Relaxed structures from a DFT study of Si on Hf's site next to interstitial O in HfO2 (P21/c)

They can include metastable forms and reference structures, such as a clean host or a free molecule. Learned potentials proposed many of the starting structures, and made any amorphous part.

A periodic cell (Hf47O97Si, charge +1, net moment 1 μB), relaxed in HSE06:
145
Lattice="-4.2463 10.3485 -5.2284 4.2463 10.3485 5.2284 11.134 -5.1742 -5.2284" pbc="T T T"
Hf 7.779 7.544 -8.925
O 6.212 6.442 -7.953
O 6.723 3.959 -7.759
O 6.694 9.082 -7.712
O 8.264 0.81 -7.01
O 3.42 6.835 -7.007
O 8.524 6.888 -7.043
Hf 5.184 2.712 -6.804
O 8.335 2.066 -6.656
Hf -0.019 7.958 -6.732
Hf 5.129 7.958 -6.713
Hf 2.239 5.336 -6.286
Hf 7.36 5.386 -6.33
Hf 2.226 10.549 -6.321
Hf 7.352 10.56 -6.305
O 3.94 4.231 -6.007
O 9.119 4.347 -6.038
O -1.233 9.431 -5.993
O 3.922 9.446 -5.992
O 9.068 9.487 -5.996
O 8.812 -1.085 -5.864
Si 7.26 -0.232 -5.882
O 5.93 1.055 -5.545
O 10.841 1.337 -5.359
O 0.649 11.665 -5.376
O 10.922 11.694 -5.436
O 10.899 -3.843 -5.344
O 0.657 6.488 -5.326
O 5.8 6.464 -5.336
O 10.913 6.518 -5.339
O 5.766 11.675 -5.35
O 6.244 3.731 -5.145
O 1.109 9.009 -5.1
O 6.254 9.007 -5.1
O 7.979 0.646 -4.474
O 2.981 6.032 -4.418
O 8.092 6.031 -4.419
O -2.169 11.232 -4.437
O 2.97 11.247 -4.45
O 8.082 11.242 -4.447
Hf 4.695 4.916 -4.158
Hf 9.794 -0.266 -4.089
Hf 9.804 4.974 -4.139
Hf -0.459 10.133 -4.145
Hf 4.679 10.137 -4.135
Hf 9.811 10.202 -4.08
Hf 9.78 15.319 -4.132
Hf 6.948 2.294 -3.78
Hf 11.987 12.803 -3.834
Hf 12.011 2.362 -3.704
Hf 1.799 7.53 -3.717
Hf 6.921 7.541 -3.689
Hf 12.053 7.537 -3.693
Hf 1.771 12.722 -3.714
Hf 6.905 12.729 -3.693
O 8.646 3.39 -3.482
O 3.469 3.481 -3.388
O -1.629 8.631 -3.355
O 3.494 8.639 -3.408
O 8.669 8.647 -3.382
O -1.659 13.829 -3.394
O 3.468 13.842 -3.394
O 8.581 13.868 -3.374
O 8.611 -1.731 -3.315
O 10.403 11.836 -2.979
O 5.34 1.269 -2.805
O 10.441 1.239 -2.739
O 5.338 6.425 -2.74
O 0.176 6.464 -2.713
O 10.466 6.48 -2.727
O 0.204 11.617 -2.74
O 5.337 11.607 -2.723
O 5.333 16.751 -2.704
O 5.784 -1.271 -2.463
O 0.651 3.928 -2.484
O 5.824 3.897 -2.526
O 10.907 3.931 -2.505
O 0.724 9.125 -2.501
O 5.817 9.088 -2.496
O 5.8 14.246 -2.487
O 0.66 14.266 -2.474
O 10.88 9.325 -2.174
O 7.666 1.659 -1.879
O 12.792 6.819 -1.852
O 2.539 1.685 -1.835
O 12.76 1.706 -1.844
O 2.503 6.886 -1.816
O 7.656 6.864 -1.834
O 7.693 11.998 -1.843
O 2.537 12.06 -1.846
O 2.526 17.196 -1.844
Hf -0.937 2.797 -1.512
Hf 4.244 2.807 -1.545
Hf 9.35 2.784 -1.537
Hf 4.235 7.974 -1.531
Hf 9.345 7.982 -1.498
Hf -0.751 8.073 -1.508
Hf -0.908 13.172 -1.5
Hf 4.235 13.158 -1.522
Hf 1.333 0.232 -1.102
Hf 1.326 5.391 -1.091
Hf 6.454 5.38 -1.111
Hf 11.571 5.382 -1.078
Hf 1.364 10.609 -1.098
Hf 6.465 10.561 -1.087
Hf 1.334 15.741 -1.095
O 3.022 4.274 -0.79
O 8.166 4.271 -0.814
O 13.277 4.275 -0.779
O 3.056 9.482 -0.797
O 8.141 9.405 -0.726
O 3.021 14.613 -0.747
O 4.883 6.495 -0.137
O 10.014 6.507 -0.096
O 4.904 11.677 -0.113
O 5.352 3.843 0.11
O 10.481 3.843 0.117
O 0.157 3.854 0.108
O 0.28 9.036 0.111
O 5.362 9.015 0.115
O 5.349 14.192 0.133
O 0.22 19.385 0.075
O 10.545 8.986 0.218
O 0.225 14.221 0.218
O 2.051 6.049 0.785
O 7.214 6.063 0.764
O 12.34 6.07 0.789
O 2.113 11.293 0.767
O 7.232 11.264 0.779
O 2.092 16.474 0.785
Hf 3.78 4.957 1.081
Hf 8.911 4.956 1.082
Hf 3.804 10.136 1.08
Hf 8.883 10.123 1.111
Hf 3.77 15.328 1.098
Hf 6.02 7.533 1.51
Hf 6.013 12.732 1.534
Hf 11.162 7.491 1.608
O 2.58 8.663 1.802
O 7.719 8.647 1.855
O 2.559 13.88 1.894
O 4.446 6.438 2.454
O 4.437 11.626 2.502
O 4.914 9.105 2.713
Hf 3.332 7.987 3.659

A periodic cell (Hf47O97Si), relaxed in HSE06:
145
Lattice="-4.2463 10.3485 -5.2284 4.2463 10.3485 5.2284 11.134 -5.1742 -5.2284" pbc="T T T"
Hf 7.751 7.565 -8.97
O 5.999 6.802 -8.284
O 6.69 9.177 -7.728
O 6.951 3.412 -7.404
O 6.795 4.808 -7.438
O 8.647 1.543 -7.135
O 3.441 6.864 -7.072
O 8.408 6.848 -6.99
Hf 5.158 7.98 -6.797
Hf -0.023 7.978 -6.749
Hf 5.096 2.803 -6.647
Hf 7.349 0.198 -6.333
Hf 2.226 5.417 -6.315
Hf 2.226 10.556 -6.305
Hf 7.343 10.592 -6.316
Si 7.674 5.651 -6.079
O 9.02 -0.952 -5.975
O 3.875 4.268 -5.969
O 8.907 4.423 -6.01
O -1.218 9.439 -5.99
O 9.026 9.445 -5.995
O 3.913 9.451 -5.985
O 6.111 6.43 -5.548
O 10.932 -3.855 -5.435
O 10.901 1.345 -5.358
O 10.916 11.665 -5.375
O 5.769 1.264 -5.347
O 0.651 6.503 -5.342
O 10.893 6.504 -5.345
O 0.644 11.675 -5.332
O 5.793 11.689 -5.338
O 1.109 9.023 -5.099
O 6.224 9.011 -5.106
O 6.129 3.756 -4.987
O 8.126 0.961 -4.501
O 3.015 6.131 -4.479
O 8.171 6.109 -4.499
O -2.158 11.261 -4.441
O 2.97 11.254 -4.438
O 8.13 11.278 -4.443
Hf 9.786 -0.195 -4.139
Hf 4.676 4.923 -4.129
Hf 9.831 4.945 -4.104
Hf -0.467 10.138 -4.132
Hf 4.67 10.145 -4.144
Hf 9.805 10.124 -4.133
Hf 9.778 15.45 -4.135
Hf 12.06 12.642 -3.764
Hf 6.898 2.363 -3.691
Hf 12.024 2.373 -3.709
Hf 12.029 7.545 -3.705
Hf 1.778 7.554 -3.7
Hf 6.908 7.572 -3.727
Hf 1.771 12.721 -3.695
Hf 6.963 12.754 -3.682
O 3.462 3.51 -3.36
O 8.594 3.51 -3.379
O -1.657 8.644 -3.403
O 3.462 8.691 -3.373
O 8.596 8.668 -3.388
O 3.479 13.833 -3.398
O 8.506 -1.547 -3.338
O -1.671 13.831 -3.343
O 8.718 13.889 -3.315
O 5.347 6.459 -2.818
O 5.331 1.262 -2.724
O 10.451 1.302 -2.737
O 0.211 6.45 -2.733
O 10.453 6.423 -2.731
O 10.499 11.538 -2.744
O 0.185 11.612 -2.718
O 5.368 11.627 -2.745
O 5.336 16.798 -2.727
O 5.776 -1.252 -2.484
O 0.673 3.924 -2.501
O 10.94 3.916 -2.49
O 10.93 9.045 -2.493
O 0.648 9.094 -2.481
O 5.807 9.093 -2.5
O 0.658 14.244 -2.482
O 5.82 14.28 -2.5
O 5.785 3.926 -2.434
O 7.665 6.84 -1.872
O 12.79 6.853 -1.854
O 2.535 1.678 -1.841
O 7.668 1.688 -1.816
O 12.785 1.701 -1.834
O 2.55 6.847 -1.844
O 2.535 12.031 -1.833
O 7.673 12.032 -1.827
O 2.528 17.21 -1.841
Hf -0.898 2.806 -1.545
Hf 4.229 2.804 -1.5
Hf 9.36 2.802 -1.514
Hf -0.966 7.997 -1.542
Hf 4.23 7.982 -1.534
Hf 9.35 7.973 -1.515
Hf 4.249 13.149 -1.539
Hf -0.913 13.152 -1.506
Hf 1.346 0.212 -1.095
Hf 1.323 5.404 -1.092
Hf 6.472 5.391 -1.088
Hf 11.575 5.4 -1.094
Hf 1.33 10.569 -1.096
Hf 6.46 10.565 -1.094
Hf 1.347 15.719 -1.12
O 3.011 4.258 -0.751
O 8.171 4.281 -0.767
O 13.286 4.306 -0.762
O 3.016 9.433 -0.773
O 8.142 9.43 -0.771
O 3.053 14.615 -0.801
O 4.896 6.497 -0.148
O 9.992 6.502 -0.123
O 4.891 11.672 -0.135
O 5.35 3.847 0.147
O 0.224 3.855 0.109
O 10.511 3.855 0.129
O 0.158 9.021 0.105
O 5.35 9.021 0.123
O 10.474 9.013 0.121
O 0.228 14.187 0.109
O 5.372 14.193 0.116
O 0.209 19.38 0.21
O 2.122 16.382 0.729
O 2.085 6.076 0.782
O 7.218 6.076 0.783
O 12.302 6.108 0.752
O 2.076 11.229 0.777
O 7.225 11.261 0.77
Hf 3.773 4.948 1.099
Hf 8.929 4.966 1.094
Hf 3.783 10.131 1.089
Hf 8.914 10.133 1.094
Hf 3.814 15.302 1.081
Hf 6.014 7.541 1.522
Hf 11.143 7.585 1.544
Hf 6.023 12.719 1.52
O 2.585 8.666 1.846
O 7.702 8.667 1.844
O 2.596 13.831 1.818
O 4.452 6.425 2.479
O 4.464 11.606 2.458
O 4.906 9.081 2.761
Hf 3.336 8 3.733

A periodic cell (Hf47O97Si, charge -2), relaxed in HSE06:
145
Lattice="-4.2463 10.3485 -5.2284 4.2463 10.3485 5.2284 11.134 -5.1742 -5.2284" pbc="T T T"
Hf 7.747 7.564 -8.894
O 6.223 6.398 -7.959
O 6.734 3.855 -7.737
O 6.667 9.07 -7.726
O 8.478 1.662 -7.115
O 9.446 4.772 -7.145
O 3.411 6.879 -7.039
O 8.4 7.066 -6.922
Hf 5.12 2.819 -6.758
Hf -0.045 8.007 -6.713
Hf 5.141 7.959 -6.741
Hf 7.301 10.644 -6.406
Hf 7.317 0.195 -6.338
Hf 7.643 5.222 -6.33
Hf 2.204 5.412 -6.284
Hf 2.117 10.529 -6.287
O 9.052 -0.877 -6.052
O 9.034 9.571 -6.086
O 3.889 4.292 -6.025
O -1.192 9.527 -6.011
O 3.898 9.473 -6.026
O 5.557 12.079 -5.611
O 10.896 -3.834 -5.361
O 10.912 1.347 -5.38
O 5.815 1.358 -5.371
O 10.875 11.686 -5.379
O 0.61 6.506 -5.321
O 5.797 6.548 -5.308
O 10.876 6.491 -5.281
O 0.607 11.687 -5.302
O 8.645 3.542 -5.213
O 6.17 3.882 -5.144
O 1.095 9.028 -5.089
O 6.219 9.116 -5.129
O 7.938 11.274 -4.5
O 8.106 0.874 -4.426
O 8.147 5.952 -4.406
O 2.953 6.078 -4.434
O -2.236 11.213 -4.383
O 2.952 11.253 -4.447
Hf 9.826 -0.218 -4.159
Hf 4.681 4.983 -4.164
Hf 9.721 10.154 -4.182
Hf 4.612 10.101 -4.144
Hf 4.712 15.309 -4.065
Hf 9.832 15.329 -4.14
Hf 9.893 4.852 -3.99
Hf -0.598 10.093 -3.971
Hf 7.198 2.56 -3.852
Hf 12.01 12.67 -3.767
Hf 12.027 2.387 -3.713
Hf 6.913 7.504 -3.744
Hf 12.003 7.527 -3.687
Hf 1.712 7.552 -3.682
O -1.51 8.3 -3.674
Hf 1.755 12.715 -3.682
Hf 6.89 12.828 -3.722
O 8.617 -1.695 -3.401
O 3.508 3.485 -3.405
O 3.476 8.646 -3.407
O 8.589 8.642 -3.445
O -1.636 13.788 -3.412
O 8.634 13.842 -3.402
O 3.454 13.851 -3.331
O 10.599 1.159 -2.845
O 8.888 3.375 -2.814
O 5.343 11.608 -2.821
O 10.389 11.58 -2.773
O 5.318 1.245 -2.714
O 0.198 6.401 -2.714
O 5.339 6.423 -2.716
O 10.416 6.445 -2.675
O 0.216 11.64 -2.688
O 5.337 16.784 -2.687
O 11.27 4.06 -2.621
O 5.792 -1.272 -2.48
O 0.669 3.906 -2.493
O 5.905 3.922 -2.534
O 0.719 9.053 -2.491
O 5.808 9.069 -2.511
O 10.903 9.081 -2.502
O 0.66 14.258 -2.494
O 5.778 14.261 -2.438
O 7.68 6.806 -1.855
O 2.53 1.726 -1.818
O 7.557 1.719 -1.788
O 12.809 1.742 -1.839
O 2.537 6.87 -1.831
O 12.763 6.89 -1.823
O 2.526 12.018 -1.819
O 7.64 12.078 -1.844
O 2.516 17.226 -1.805
Hf 4.283 2.78 -1.553
Hf -0.905 2.792 -1.534
Hf -1.026 8.017 -1.538
Hf 4.235 7.974 -1.528
Hf 9.362 7.966 -1.515
Hf -0.937 13.145 -1.499
Hf 4.208 13.141 -1.512
Si 8.772 2.688 -1.3
Hf 1.345 0.23 -1.092
Hf 1.331 5.4 -1.092
Hf 6.457 5.375 -1.076
Hf 11.588 5.361 -1.07
Hf 1.284 10.547 -1.083
Hf 6.483 10.571 -1.128
Hf 1.317 15.711 -1.104
O 3.068 4.285 -0.81
O 13.349 4.315 -0.797
O 3.043 9.469 -0.812
O 8.178 9.472 -0.809
O 3.034 14.625 -0.788
O 8.136 4.033 -0.589
O 4.923 6.489 -0.135
O 9.994 6.545 -0.083
O 4.915 11.663 -0.149
O 0.243 3.841 0.117
O 5.378 3.844 0.105
O 0.173 9.033 0.065
O 5.377 9.007 0.098
O 10.498 9.04 0.128
O 0.161 14.183 0.117
O 5.345 14.192 0.144
O 0.265 19.369 0.1
O 10.612 4.064 0.29
O 2.108 6.052 0.774
O 7.25 6.068 0.757
O 12.397 6.117 0.795
O 2.079 11.22 0.789
O 7.225 11.246 0.77
O 1.984 16.255 0.799
Hf 3.778 4.941 1.072
Hf 3.801 10.134 1.061
Hf 8.952 10.176 1.103
Hf 3.768 15.297 1.107
Hf 6.043 7.55 1.519
Hf 11.169 7.55 1.538
Hf 6.04 12.731 1.528
O 2.698 8.595 1.759
O 7.739 8.665 1.833
O 2.603 13.777 1.803
O 4.479 6.423 2.471
O 4.464 11.607 2.477
O 4.966 9.107 2.718
Hf 3.371 8.001 3.668

A periodic cell (Hf47O97Si, charge +1, net moment 1 μB), relaxed in DD-r2SCAN (22% exact exchange):
145
Lattice="-4.2408 10.328 -5.2028 4.2408 10.328 5.2028 11.0645 -5.164 -5.2028" pbc="T T T"
Hf 7.713 7.534 -8.88
O 6.151 6.429 -7.907
O 6.674 3.955 -7.723
O 6.645 9.068 -7.677
O 8.198 0.836 -6.968
O 3.368 6.845 -6.953
O 8.448 6.895 -6.989
Hf 5.138 2.708 -6.766
Hf -0.037 7.941 -6.699
Hf 5.085 7.943 -6.679
O 8.263 2.084 -6.595
Hf 2.207 5.326 -6.255
Hf 7.302 5.374 -6.296
Hf 2.195 10.528 -6.29
Hf 7.297 10.538 -6.272
O 3.916 4.245 -5.992
O 9.068 4.359 -6.021
O -1.233 9.43 -5.976
O 3.899 9.449 -5.978
O 9.02 9.487 -5.982
Si 7.213 -0.232 -5.856
O 8.762 -1.064 -5.847
O 5.884 1.055 -5.515
O 10.845 11.673 -5.402
O 10.823 -3.831 -5.312
O 10.764 1.336 -5.326
O 0.632 6.481 -5.295
O 5.75 6.458 -5.303
O 10.835 6.51 -5.304
O 0.622 11.645 -5.343
O 5.717 11.657 -5.316
O 6.204 3.728 -5.123
O 1.095 8.993 -5.079
O 6.216 8.991 -5.078
O 7.919 0.636 -4.44
O 2.94 6.005 -4.377
O 8.024 6.001 -4.377
O -2.186 11.192 -4.396
O 2.93 11.21 -4.411
O 8.02 11.205 -4.407
Hf 9.737 -0.259 -4.068
Hf 4.662 4.914 -4.135
Hf 9.746 4.97 -4.116
Hf -0.468 10.118 -4.122
Hf 4.645 10.123 -4.113
Hf 9.756 10.187 -4.06
Hf 9.724 15.294 -4.11
Hf 6.905 2.296 -3.763
Hf 11.918 12.779 -3.813
Hf 11.94 2.363 -3.684
Hf 1.777 7.521 -3.698
Hf 6.876 7.533 -3.67
Hf 11.977 7.533 -3.668
Hf 1.748 12.703 -3.694
Hf 6.859 12.709 -3.674
O 8.61 3.368 -3.48
O 3.456 3.458 -3.387
O 3.479 8.607 -3.406
O 8.632 8.615 -3.381
O -1.648 13.785 -3.393
O 3.454 13.798 -3.393
O 8.541 13.827 -3.371
O 8.57 -1.74 -3.313
O -1.622 8.599 -3.346
O 10.344 11.809 -2.952
O 5.301 1.268 -2.787
O 10.377 1.236 -2.717
O 5.298 6.413 -2.72
O 0.161 6.45 -2.694
O 10.399 6.466 -2.705
O 0.187 11.594 -2.719
O 5.296 11.585 -2.703
O 5.293 16.719 -2.685
O 5.755 -1.263 -2.457
O 0.647 3.924 -2.475
O 5.798 3.892 -2.52
O 10.854 3.926 -2.496
O 0.717 9.11 -2.492
O 5.787 9.074 -2.488
O 0.656 14.241 -2.469
O 5.77 14.222 -2.478
O 10.835 9.308 -2.174
O 7.612 1.675 -1.856
O 2.508 1.702 -1.807
O 12.68 1.723 -1.817
O 12.711 6.826 -1.825
O 2.472 6.895 -1.788
O 7.6 6.873 -1.807
O 7.637 11.995 -1.815
O 2.504 12.057 -1.82
O 2.496 17.182 -1.82
Hf -0.934 2.792 -1.503
Hf 4.222 2.8 -1.538
Hf 9.302 2.778 -1.527
Hf 4.211 7.958 -1.521
Hf 9.297 7.966 -1.49
Hf -0.753 8.055 -1.497
Hf -0.906 13.144 -1.491
Hf 4.211 13.13 -1.513
Hf 1.321 0.23 -1.095
Hf 1.315 5.38 -1.084
Hf 6.419 5.369 -1.105
Hf 11.51 5.371 -1.071
Hf 6.427 10.54 -1.08
Hf 1.35 10.588 -1.089
Hf 1.321 15.709 -1.091
O 3.02 4.286 -0.802
O 8.138 4.283 -0.827
O 13.222 4.287 -0.789
O 3.05 9.485 -0.808
O 3.016 14.603 -0.759
O 8.11 9.406 -0.738
O 4.853 6.487 -0.13
O 9.958 6.498 -0.089
O 4.873 11.659 -0.107
O 0.165 3.848 0.104
O 5.333 3.835 0.104
O 10.436 3.836 0.114
O 0.284 9.018 0.107
O 5.34 8.999 0.111
O 5.328 14.165 0.129
O 0.224 19.345 0.072
O 10.5 8.967 0.207
O 0.233 14.195 0.21
O 2.031 6.022 0.799
O 7.167 6.035 0.777
O 12.27 6.043 0.802
O 7.186 11.226 0.793
O 2.09 11.26 0.781
O 2.075 16.431 0.789
Hf 3.767 4.952 1.077
Hf 8.872 4.952 1.079
Hf 3.788 10.124 1.077
Hf 8.847 10.108 1.103
Hf 3.757 15.305 1.092
Hf 5.993 7.525 1.503
Hf 5.986 12.712 1.528
Hf 11.11 7.483 1.601
O 2.584 8.631 1.779
O 7.702 8.614 1.828
O 2.561 13.845 1.874
O 4.425 6.426 2.449
O 4.415 11.604 2.495
O 4.905 9.092 2.697
Hf 3.328 7.97 3.643

A periodic cell (Hf47O97Si), relaxed in DD-r2SCAN (22% exact exchange):
145
Lattice="-4.2408 10.328 -5.2028 4.2408 10.328 5.2028 11.0645 -5.164 -5.2028" pbc="T T T"
Hf 7.686 7.551 -8.924
O 5.941 6.785 -8.235
O 6.643 9.156 -7.695
O 6.908 3.408 -7.375
O 6.741 4.8 -7.403
O 8.578 1.548 -7.094
O 3.392 6.868 -7.022
O 8.334 6.84 -6.939
Hf 5.112 7.963 -6.759
Hf -0.04 7.958 -6.716
Hf 5.061 2.795 -6.619
Hf 7.294 0.195 -6.301
Hf 2.197 5.401 -6.285
Hf 2.195 10.533 -6.274
Hf 7.288 10.566 -6.286
O 8.971 -0.938 -5.96
O 3.856 4.276 -5.959
O 8.853 4.419 -5.993
Si 7.612 5.63 -6.045
O -1.214 9.441 -5.979
O 8.977 9.44 -5.982
O 3.89 9.45 -5.969
O 6.049 6.41 -5.512
O 10.859 -3.846 -5.404
O 5.722 1.267 -5.316
O 10.828 1.344 -5.329
O 0.628 6.492 -5.312
O 10.816 6.491 -5.315
O 10.841 11.641 -5.345
O 0.621 11.655 -5.303
O 5.745 11.667 -5.307
O 1.096 9.003 -5.079
O 6.188 8.99 -5.087
O 6.106 3.755 -4.977
O 8.066 0.947 -4.467
O 8.1 6.075 -4.465
O 2.978 6.102 -4.443
O -2.17 11.224 -4.406
O 2.93 11.212 -4.399
O 8.066 11.236 -4.407
Hf 9.73 -0.192 -4.119
Hf 4.654 4.923 -4.12
Hf 9.775 4.937 -4.085
Hf -0.474 10.122 -4.113
Hf 4.638 10.128 -4.122
Hf 9.749 10.106 -4.114
Hf 9.723 15.42 -4.114
Hf 11.992 12.616 -3.75
Hf 6.854 2.364 -3.674
Hf 11.955 2.372 -3.692
Hf 1.758 7.542 -3.682
Hf 11.96 7.532 -3.689
Hf 6.863 7.559 -3.708
Hf 1.751 12.699 -3.679
Hf 6.92 12.731 -3.665
O 3.454 3.488 -3.365
O 8.557 3.488 -3.375
O -1.645 8.61 -3.404
O 8.561 8.63 -3.39
O 3.451 8.655 -3.372
O 3.467 13.786 -3.4
O 8.463 -1.554 -3.332
O -1.662 13.787 -3.341
O 8.68 13.844 -3.316
O 5.309 6.445 -2.797
O 5.293 1.259 -2.707
O 10.388 1.296 -2.72
O 0.197 6.434 -2.717
O 10.388 6.409 -2.714
O 10.431 11.517 -2.725
O 0.171 11.586 -2.701
O 5.329 11.602 -2.727
O 5.296 16.762 -2.709
O 5.746 -1.247 -2.476
O 0.671 3.918 -2.494
O 10.888 3.91 -2.484
O 10.878 9.03 -2.487
O 0.645 9.077 -2.474
O 5.781 9.077 -2.493
O 0.653 14.216 -2.478
O 5.792 14.253 -2.493
O 5.761 3.921 -2.433
O 2.507 1.694 -1.818
O 7.614 1.701 -1.791
O 12.706 1.714 -1.81
O 7.612 6.844 -1.846
O 2.52 6.852 -1.818
O 12.712 6.855 -1.831
O 2.504 12.027 -1.807
O 7.619 12.026 -1.804
O 2.495 17.196 -1.813
Hf -0.894 2.796 -1.539
Hf 4.208 2.797 -1.498
Hf 9.313 2.794 -1.506
Hf -0.964 7.978 -1.535
Hf 4.21 7.963 -1.527
Hf 9.305 7.954 -1.508
Hf -0.914 13.12 -1.5
Hf 4.227 13.119 -1.532
Hf 1.336 0.209 -1.091
Hf 1.313 5.39 -1.087
Hf 6.436 5.376 -1.083
Hf 11.517 5.386 -1.089
Hf 1.32 10.544 -1.091
Hf 6.427 10.541 -1.09
Hf 1.336 15.682 -1.117
O 3.008 4.266 -0.764
O 8.143 4.291 -0.779
O 13.234 4.312 -0.774
O 3.015 9.433 -0.787
O 8.116 9.43 -0.785
O 3.053 14.606 -0.817
O 4.865 6.485 -0.141
O 9.94 6.492 -0.118
O 4.862 11.651 -0.13
O 0.23 3.844 0.103
O 5.333 3.838 0.138
O 10.468 3.845 0.123
O 0.166 9.003 0.099
O 5.333 9.001 0.116
O 10.431 8.994 0.115
O 0.235 14.156 0.102
O 5.354 14.164 0.11
O 0.219 19.34 0.203
O 2.101 16.327 0.738
O 2.064 6.045 0.795
O 7.172 6.045 0.797
O 12.235 6.079 0.764
O 2.055 11.187 0.789
O 7.18 11.22 0.782
Hf 3.761 4.941 1.092
Hf 8.891 4.959 1.089
Hf 3.772 10.114 1.083
Hf 8.876 10.116 1.089
Hf 3.802 15.275 1.075
Hf 5.988 7.53 1.514
Hf 11.092 7.573 1.536
Hf 6.001 12.699 1.512
O 2.593 8.63 1.819
O 7.684 8.63 1.818
O 2.604 13.785 1.791
O 4.43 6.41 2.472
O 4.445 11.581 2.451
O 4.898 9.065 2.741
Hf 3.335 7.979 3.713

A periodic cell (Hf47O97Si, charge -2), relaxed in DD-r2SCAN (22% exact exchange):
145
Lattice="-4.2408 10.328 -5.2028 4.2408 10.328 5.2028 11.0645 -5.164 -5.2028" pbc="T T T"
Hf 7.682 7.551 -8.848
O 6.166 6.383 -7.909
O 6.682 3.848 -7.699
O 6.618 9.053 -7.688
O 8.411 1.671 -7.072
O 9.381 4.762 -7.113
O 3.362 6.885 -6.983
O 8.331 7.057 -6.87
Hf 5.075 2.809 -6.721
Hf 5.099 7.939 -6.704
Hf -0.064 7.988 -6.674
Hf 7.246 10.617 -6.368
Hf 7.264 0.195 -6.305
Hf 7.582 5.209 -6.294
Hf 2.091 10.506 -6.253
Hf 2.172 5.399 -6.249
O 8.985 9.564 -6.066
O 9.003 -0.857 -6.033
O 3.863 4.3 -6.008
O -1.192 9.526 -5.993
O 3.875 9.472 -6.008
O 5.505 12.052 -5.563
O 10.821 -3.822 -5.324
O 10.837 1.346 -5.342
O 5.766 1.355 -5.337
O 0.586 6.495 -5.284
O 5.752 6.531 -5.278
O 0.581 11.662 -5.269
O 10.801 11.665 -5.343
O 8.59 3.532 -5.184
O 10.799 6.476 -5.248
O 6.127 3.871 -5.118
O 1.081 9.008 -5.063
O 6.181 9.09 -5.104
O 7.877 11.233 -4.458
O 8.044 0.864 -4.388
O 8.085 5.927 -4.368
O 2.915 6.05 -4.392
O -2.248 11.179 -4.35
O 2.912 11.215 -4.403
Hf 9.665 10.138 -4.156
Hf 9.766 -0.213 -4.133
Hf 4.648 4.975 -4.139
Hf 4.582 10.087 -4.121
Hf 9.774 15.299 -4.113
Hf 9.831 4.842 -3.963
Hf -0.603 10.079 -3.95
Hf 4.678 15.281 -4.039
Hf 7.147 2.555 -3.824
Hf 11.953 2.384 -3.687
Hf 1.694 7.541 -3.659
Hf 6.869 7.493 -3.724
Hf 11.933 7.516 -3.667
O -1.501 8.278 -3.668
Hf 1.734 12.694 -3.659
Hf 11.944 12.65 -3.746
Hf 6.843 12.803 -3.702
O 8.577 -1.707 -3.394
O 3.493 3.463 -3.398
O 3.463 8.614 -3.401
O 8.551 8.609 -3.438
O -1.627 13.743 -3.405
O 8.592 13.795 -3.399
O 3.439 13.807 -3.322
O 10.528 1.157 -2.815
O 8.846 3.356 -2.796
O 5.301 11.584 -2.794
O 10.327 11.556 -2.75
O 5.288 1.246 -2.698
O 0.183 6.39 -2.688
O 5.301 6.409 -2.695
O 10.354 6.429 -2.653
O 0.204 11.617 -2.667
O 5.296 16.752 -2.663
O 11.212 4.053 -2.602
O 5.761 -1.266 -2.469
O 0.665 3.902 -2.481
O 5.877 3.916 -2.52
O 0.714 9.039 -2.477
O 5.782 9.053 -2.5
O 10.849 9.066 -2.492
O 0.654 14.232 -2.481
O 5.75 14.235 -2.427
O 2.503 1.739 -1.793
O 7.507 1.729 -1.754
O 12.728 1.755 -1.808
O 7.631 6.805 -1.828
O 2.509 6.873 -1.801
O 12.683 6.897 -1.794
O 2.495 12.015 -1.784
O 7.585 12.068 -1.818
O 2.483 17.21 -1.775
Hf -0.903 2.786 -1.522
Hf 4.259 2.773 -1.54
Hf 9.315 7.948 -1.502
Hf -1.022 8 -1.525
Hf 4.213 7.956 -1.517
Hf -0.936 13.113 -1.486
Hf 4.186 13.113 -1.497
Si 8.728 2.684 -1.283
Hf 1.333 0.228 -1.084
Hf 1.32 5.387 -1.081
Hf 6.423 5.361 -1.065
Hf 11.53 5.351 -1.06
Hf 1.274 10.524 -1.073
Hf 6.445 10.546 -1.118
Hf 1.305 15.676 -1.093
O 3.063 4.294 -0.815
O 13.296 4.326 -0.805
O 3.039 9.468 -0.819
O 8.148 9.468 -0.815
O 3.031 14.618 -0.795
O 8.102 4.036 -0.589
O 4.893 6.477 -0.124
O 9.939 6.532 -0.072
O 4.885 11.642 -0.136
O 0.248 3.833 0.117
O 5.357 3.832 0.107
O 0.177 9.013 0.068
O 5.358 8.988 0.096
O 10.454 9.019 0.126
O 0.168 14.152 0.115
O 5.326 14.163 0.143
O 0.271 19.329 0.098
O 10.564 4.05 0.283
O 2.085 6.021 0.794
O 7.206 6.043 0.774
O 12.328 6.089 0.813
O 2.058 11.179 0.807
O 7.182 11.209 0.784
O 1.965 16.207 0.816
Hf 3.764 4.934 1.074
Hf 3.786 10.116 1.062
Hf 8.914 10.159 1.1
Hf 3.753 15.273 1.107
Hf 6.015 7.539 1.516
Hf 11.116 7.539 1.536
Hf 6.014 12.709 1.524
O 2.7 8.56 1.739
O 7.718 8.633 1.815
O 2.61 13.731 1.781
O 4.457 6.409 2.469
O 4.443 11.584 2.475
O 4.953 9.092 2.702
Hf 3.366 7.982 3.655
